Relaxed structures from a DFT study of O on As's site next to Si on Al's site in AlAs (F-43m)

They can include metastable forms, forms that only their symmetry keeps from distorting, and reference structures, such as a clean host or a free molecule. Many lattices were held, and may come from another functional. Learned potentials proposed many of the starting structures, and made any amorphous part.

A supercell with the defect (31 Al, 31 As, 1 O and 1 Si atoms, charge +1, net moment 1 μB), relaxed in r2SCAN:
64
Lattice="0 0 11.3573 0 11.3574 0 -11.3574 0 0" pbc="T T T"
Al -0.013 5.667 0.012
Al -8.549 8.483 0.037
As -9.907 1.394 1.432
As -4.249 1.432 1.376
As -7.12 4.277 1.402
As -1.427 4.255 1.424
As -4.291 7.128 1.438
As -7.101 9.938 1.403
As -1.405 9.916 1.402
As -9.956 7.081 1.466
Al -2.777 0.061 2.781
Al -11.318 2.856 2.823
Al -5.624 2.897 2.782
Al -2.827 5.715 2.826
Al -8.503 5.725 2.909
Al -11.315 8.529 2.911
Al -5.717 8.549 2.867
Al -8.495 11.315 2.866
As -7.029 1.447 4.232
As -1.371 1.434 4.245
As -4.249 4.303 4.247
As -4.226 10.014 4.233
As -9.907 4.247 4.285
As -1.438 7.129 4.288
As -7.115 7.219 4.393
As -9.823 9.913 4.393
Si -5.535 0.143 5.537
Al -2.777 2.898 5.618
Al -11.327 0.001 5.678
Al -8.495 2.813 5.722
Al -11.34 5.695 5.684
Al -5.679 5.705 5.678
Al -2.865 8.543 5.725
Al -8.383 8.649 6.052
As -4.226 1.447 7.023
As -9.823 1.286 7.123
As -7.101 4.275 7.098
As -1.405 4.277 7.121
As -9.936 7.099 7.148
As -4.398 7.215 7.117
As -1.401 9.935 7.101
O -7.49 9.546 7.49
Al -6.048 8.65 8.386
Al -8.384 10.984 8.387
Al -11.316 2.767 8.507
Al -5.716 2.812 8.488
Al -2.911 5.719 8.508
Al -2.865 11.311 8.493
Al -8.549 5.642 8.553
Al -0.034 8.482 8.554
As -7.116 1.286 9.817
As -4.399 9.92 9.821
As -1.439 1.391 9.908
As -4.291 4.241 9.908
As -7.147 7.099 9.937
As -9.936 9.888 9.938
As -9.956 4.213 9.955
As -1.468 7.081 9.956
Al -5.679 0.002 11.331
Al -8.503 2.77 11.312
Al -2.827 2.852 11.321
Al -5.683 5.694 11.342
Al -2.911 8.529 11.317
Al -11.34 11.352 11.341

A supercell with the defect (31 Al, 31 As, 1 O and 1 Si atoms, charge +1, net moment 1 μB), relaxed in HSE06:
64
Lattice="0 0 11.3573 0 11.3574 0 -11.3574 0 0" pbc="T T T"
Al -0.013 5.667 0.012
Al -8.55 8.482 0.039
As -9.906 1.394 1.433
As -4.248 1.433 1.374
As -7.121 4.277 1.402
As -1.427 4.256 1.423
As -4.291 7.129 1.438
As -7.1 9.939 1.403
As -1.404 9.916 1.402
As -9.957 7.081 1.468
Al -2.775 0.063 2.778
Al -11.317 2.857 2.822
Al -5.622 2.898 2.781
Al -2.826 5.717 2.826
Al -8.502 5.725 2.91
Al -11.315 8.531 2.913
Al -5.718 8.55 2.868
Al -8.494 11.314 2.868
As -7.026 1.448 4.231
As -1.37 1.436 4.243
As -4.248 4.305 4.246
As -4.225 10.017 4.231
As -9.906 4.246 4.285
As -1.439 7.13 4.289
As -7.117 7.221 4.395
As -9.821 9.913 4.395
Si -5.529 0.148 5.531
Al -2.775 2.901 5.616
Al -11.327 0.002 5.678
Al -8.494 2.811 5.722
Al -11.341 5.695 5.683
Al -5.678 5.706 5.676
Al -2.866 8.545 5.725
Al -8.385 8.648 6.057
As -4.225 1.448 7.02
As -9.821 1.284 7.124
As -7.1 4.276 7.097
As -1.404 4.277 7.121
As -4.4 7.217 7.117
As -1.4 9.936 7.1
As -9.938 7.096 7.151
O -7.493 9.541 7.495
Al -6.051 8.647 8.389
Al -8.385 10.979 8.388
Al -11.315 2.766 8.506
Al -5.718 2.81 8.487
Al -2.912 5.72 8.505
Al -2.866 11.311 8.491
Al -8.55 5.639 8.554
Al -0.036 8.481 8.555
As -7.117 1.284 9.816
As -4.4 9.919 9.819
As -1.439 1.39 9.906
As -4.291 4.241 9.907
As -7.149 7.096 9.94
As -9.938 9.886 9.94
As -9.958 4.211 9.956
As -1.471 7.08 9.956
Al -5.678 0.002 11.33
Al -8.502 2.769 11.311
Al -2.826 2.853 11.319
Al -5.682 5.693 11.343
Al -2.912 8.531 11.316
Al -11.341 11.353 11.342

A supercell with the defect (31 Al, 31 As, 1 O and 1 Si atoms, charge +1, net moment 1 μB), relaxed in PBEsol:
64
Lattice="0 0 11.3573 0 11.3574 0 -11.3574 0 0" pbc="T T T"
Al -0.014 5.666 0.013
Al -8.549 8.482 0.037
As -9.906 1.394 1.432
As -4.251 1.432 1.375
As -7.127 4.277 1.402
As -1.43 4.254 1.425
As -4.292 7.13 1.439
As -7.101 9.94 1.4
As -1.406 9.912 1.402
As -9.958 7.08 1.467
Al -2.778 0.064 2.781
Al -11.316 2.858 2.82
Al -5.624 2.896 2.783
Al -2.827 5.718 2.826
Al -8.5 5.728 2.912
Al -11.314 8.531 2.914
Al -5.716 8.553 2.869
Al -8.495 11.314 2.868
As -7.027 1.441 4.237
As -1.368 1.435 4.244
As -4.251 4.304 4.247
As -4.229 10.016 4.238
As -9.906 4.247 4.285
As -1.44 7.13 4.289
As -7.118 7.223 4.394
As -9.819 9.907 4.394
Si -5.557 0.118 5.561
Al -2.778 2.898 5.615
Al -11.323 0.001 5.677
Al -8.495 2.81 5.722
Al -11.34 5.695 5.682
Al -5.679 5.707 5.677
Al -2.866 8.546 5.727
Al -8.375 8.655 6.051
As -4.229 1.442 7.02
As -9.819 1.285 7.129
As -7.101 4.279 7.096
As -1.407 4.277 7.124
As -9.932 7.1 7.145
As -4.401 7.22 7.12
As -1.395 9.936 7.101
O -7.482 9.553 7.484
Al -6.046 8.656 8.381
Al -8.375 10.985 8.381
Al -11.315 2.765 8.505
Al -5.716 2.81 8.484
Al -2.915 5.722 8.506
Al -2.866 11.31 8.49
Al -8.549 5.642 8.554
Al -0.032 8.481 8.556
As -7.118 1.285 9.813
As -4.401 9.916 9.817
As -1.441 1.39 9.906
As -4.292 4.24 9.907
As -7.142 7.099 9.937
As -9.932 9.892 9.937
As -9.958 4.212 9.956
As -1.469 7.079 9.958
Al -5.679 0.002 11.329
Al -8.501 2.767 11.308
Al -2.827 2.853 11.318
Al -5.681 5.692 11.344
Al -2.914 8.531 11.315
Al -11.341 11.354 11.341

A supercell with the defect (31 Al, 31 As, 1 O and 1 Si atoms, charge +1, net moment 1 μB), relaxed in RPBE:
64
Lattice="0 0 11.3573 0 11.3574 0 -11.3574 0 0" pbc="T T T"
Al -0.013 5.667 0.012
Al -8.549 8.483 0.036
As -9.906 1.395 1.433
As -4.25 1.431 1.375
As -7.126 4.276 1.403
As -1.43 4.254 1.425
As -4.292 7.129 1.439
As -7.1 9.94 1.399
As -1.406 9.912 1.404
As -9.958 7.08 1.466
Al -2.779 0.061 2.784
Al -11.317 2.858 2.821
Al -5.625 2.895 2.784
Al -2.827 5.717 2.826
Al -8.5 5.727 2.911
Al -11.315 8.532 2.914
Al -5.717 8.551 2.868
Al -8.495 11.315 2.867
As -7.031 1.442 4.237
As -1.369 1.434 4.246
As -4.25 4.303 4.248
As -4.23 10.012 4.238
As -9.906 4.246 4.285
As -1.44 7.13 4.289
As -7.119 7.221 4.391
As -9.82 9.907 4.392
Si -5.562 0.115 5.565
Al -2.779 2.896 5.618
Al -11.324 0.002 5.677
Al -8.495 2.811 5.722
Al -11.343 5.693 5.681
Al -5.678 5.707 5.676
Al -2.865 8.545 5.725
Al -8.378 8.653 6.043
As -4.23 1.441 7.025
As -9.82 1.287 7.129
As -7.1 4.279 7.096
As -1.406 4.275 7.125
As -9.935 7.098 7.141
As -4.396 7.217 7.12
As -1.395 9.936 7.1
O -7.472 9.562 7.474
Al -6.037 8.653 8.383
Al -8.379 10.993 8.384
Al -11.315 2.765 8.504
Al -5.717 2.811 8.486
Al -2.913 5.721 8.504
Al -2.865 11.311 8.492
Al -8.549 5.643 8.553
Al -0.032 8.481 8.555
As -7.119 1.287 9.815
As -4.396 9.916 9.819
As -1.44 1.39 9.907
As -4.292 4.24 9.907
As -7.141 7.099 9.937
As -9.936 9.895 9.938
As -9.958 4.212 9.956
As -1.47 7.079 9.957
Al -5.678 0.003 11.329
Al -8.5 2.768 11.309
Al -2.827 2.853 11.319
Al -5.68 5.692 11.345
Al -2.913 8.532 11.316
Al -11.343 11.356 11.344
